Relaxed surfaces of GaSb (F-43m)

Miller indices refer to the conventional cell with roughly a = 6.1 Å. A slab's termination, or an adsorbate's site, needn't be the most stable one. Unless it was free, the lattice is the bulk crystal's, which may come from another functional.

A (511) slab (26 Ga and 26 Sb atoms), relaxed in r2SCAN+rVV10 with the first 24 atoms held:
52
Lattice="8.6317 0 0 -2.1579 11.2129 0 0 0 29.5501" pbc="T T F"
Sb 0 9.967 11.545
Sb 4.316 9.967 11.545
Ga 2.158 5.399 11.838
Ga 6.474 5.399 11.838
Sb 2.158 2.907 12.719
Sb 6.474 2.907 12.719
Ga 2.158 9.552 13.013
Ga 6.474 9.552 13.013
Sb 2.158 7.06 13.894
Sb 6.474 7.06 13.894
Ga 0 2.492 14.188
Ga 4.316 2.492 14.188
Sb 0 0 15.069
Sb 4.316 0 15.069
Ga 0 6.645 15.362
Ga 4.316 6.645 15.362
Sb 0 4.153 16.243
Sb 4.316 4.153 16.243
Ga 0 10.798 16.537
Ga 4.316 10.798 16.537
Sb 0 8.306 17.418
Sb 4.316 8.306 17.418
Ga 2.158 3.738 17.712
Ga 6.474 3.738 17.712
Sb 6.512 8.339 7.832
Ga -0.593 4.363 7.864
Sb 2.193 9.466 8.059
Ga 6.483 10.794 8.249
Ga 5.62 3.77 8.829
Sb 4.354 1.17 9
Sb 0.033 1.923 9.278
Ga 0.12 8.365 9.444
Ga 4.271 8.37 9.421
Sb 0.016 5.786 10.294
Sb 4.28 5.78 10.29
Ga 2.262 1.227 10.664
Ga 6.453 1.206 10.674
Sb 6.472 1.225 18.553
Sb 2.16 1.269 18.675
Ga 6.478 8.125 18.907
Ga 2.153 7.993 18.957
Sb 6.476 5.566 19.69
Sb 2.158 5.372 19.86
Ga -0.063 0.877 20.117
Ga 4.38 0.851 20.116
Ga -0.117 4.419 20.843
Ga 4.434 4.41 20.833
Sb 1.816 9.549 21.135
Sb -1.825 9.583 21.134
Ga 4.309 9.537 21.197
Sb 5.01 2.356 22.295
Sb 7.932 2.365 22.302
